Relaxed structures: In0.0625Al0.9375N/GaN on GaN(0001)

Each layer is strained to the substrate's lattice, and an alloy is one quasirandom cell.

A superlattice of the two layers (Al23Ga24InN48), relaxed in r2SCAN:
96
Lattice="6.364 0 0 -3.182 5.5114 0 0 0 30.4601" pbc="T T T"
N 0 1.837 0.681
N 3.182 1.836 0.68
N -1.59 4.594 0.68
N 1.59 4.594 0.68
Al 1.59 0.919 1.239
Al 4.774 0.919 1.239
Al 0 3.673 1.239
Al 3.182 3.674 1.23
N 1.589 0.92 3.135
N 4.775 0.92 3.135
N 0 3.671 3.135
N 3.182 3.674 3.117
Al 0 1.837 3.713
Al 3.182 1.843 3.691
Al -1.597 4.59 3.691
Al 1.596 4.59 3.691
N 0 1.837 5.62
N 3.182 1.848 5.578
N -1.6 4.587 5.578
N 1.6 4.587 5.578
Al 1.613 0.906 6.148
Al 4.751 0.906 6.148
Al 0 3.699 6.148
Al 3.182 3.674 6.176
N 1.719 0.844 8.026
N 4.645 0.844 8.026
N 0 3.822 8.026
N 3.182 3.674 8.098
In 0 1.837 8.685
Al 3.182 1.824 8.671
Al -1.58 4.599 8.671
Al 1.58 4.599 8.671
N 3.182 1.833 10.591
N -1.588 4.594 10.591
N 1.588 4.594 10.591
N 0 1.837 10.81
Al 1.61 0.908 11.225
Al 4.754 0.908 11.225
Al 0 3.696 11.225
Al 3.182 3.674 11.172
N 1.606 0.909 13.112
N 4.758 0.909 13.112
N 0 3.692 13.112
N 3.182 3.674 13.08
Al 0 1.837 13.64
Al 3.182 1.839 13.677
Al -1.593 4.592 13.677
Al 1.593 4.592 13.677
N 0 1.837 15.545
N 3.182 1.841 15.567
N -1.594 4.591 15.567
N 1.594 4.591 15.567
Ga 1.588 0.92 16.199
Ga 4.776 0.92 16.199
Ga 0 3.671 16.199
Ga 3.182 3.674 16.212
N 1.59 0.919 18.163
N 4.774 0.919 18.163
N 0 3.673 18.163
N 3.182 3.674 18.171
Ga 0 1.837 18.795
Ga 3.182 1.836 18.794
Ga -1.59 4.593 18.794
Ga 1.59 4.593 18.794
N 0 1.837 20.759
N 3.182 1.837 20.758
N -1.59 4.593 20.758
N 1.591 4.593 20.758
Ga 1.591 0.919 21.388
Ga 4.773 0.919 21.388
Ga 0 3.674 21.388
Ga 3.182 3.674 21.387
N 1.591 0.919 23.352
N 4.773 0.919 23.352
N 0 3.675 23.352
N 3.182 3.675 23.351
Ga 0 1.837 23.981
Ga 3.182 1.838 23.981
Ga -1.591 4.593 23.981
Ga 1.591 4.593 23.981
N 0 1.837 25.945
N 3.182 1.838 25.946
N -1.591 4.593 25.946
N 1.591 4.593 25.946
Ga 1.591 0.919 26.574
Ga 4.773 0.919 26.574
Ga 0 3.674 26.574
Ga 3.182 3.675 26.576
N 1.591 0.919 28.538
N 4.773 0.919 28.538
N 0 3.674 28.538
N 3.182 3.674 28.54
Ga 0 1.837 29.171
Ga 3.182 1.836 29.171
Ga -1.59 4.594 29.171
Ga 1.59 4.594 29.171
